Relaxed crystal structures

Nb4CN4 (I4/m), relaxed in r2SCAN:
{"group": "I4/m", "cell": {"a": 7.038, "c": 4.212}, "sites": [["C", "2a", 0, 0, 0], ["Nb", "8h", 0.1017, 0.2784, 0], ["N", "8h", 0.4007, 0.1844, 0]]}

CoNb4Te4 (I4/m), relaxed in LDA:
{"group": "I4/m", "cell": {"a": 9.56, "c": 4.103}, "sites": [["Co", "2a", 0, 0, 0], ["Nb", "8h", 0.3305, 0.3923, 0], ["Te", "8h", 0.0599, 0.2784, 0]]}

Nb5Sn4 (I4/m), relaxed in LDA:
{"group": "I4/m", "cell": {"a": 10.209, "c": 3.421}, "sites": [["Nb", "2a", 0, 0, 0], ["Nb", "8h", 0.3219, 0.3748, 0], ["Sn", "8h", 0.0517, 0.3112, 0]]}

Nb4SiSb4 (I4/m), relaxed in LDA:
{"group": "I4/m", "cell": {"a": 9.981, "c": 3.549}, "sites": [["Si", "2a", 0, 0, 0], ["Nb", "8h", 0.3235, 0.3846, 0], ["Sb", "8h", 0.0599, 0.3059, 0]]}

Nb4CrSb4 (I4/m), relaxed in r2SCAN:
{"group": "I4/m", "cell": {"a": 10.14, "c": 3.68}, "sites": [["Cr", "2a", 0, 0, 0], ["Nb", "8h", 0.3202, 0.3847, 0], ["Sb", "8h", 0.0591, 0.2894, 0]]}

CrNb4Te4 (I4/m), no spin, relaxed in r2SCAN:
{"group": "I4/m", "cell": {"a": 9.947, "c": 4.228}, "sites": [["Cr", "2a", 0, 0, 0], ["Nb", "8h", 0.3371, 0.4024, 0], ["Te", "8h", 0.0657, 0.2723, 0]]}
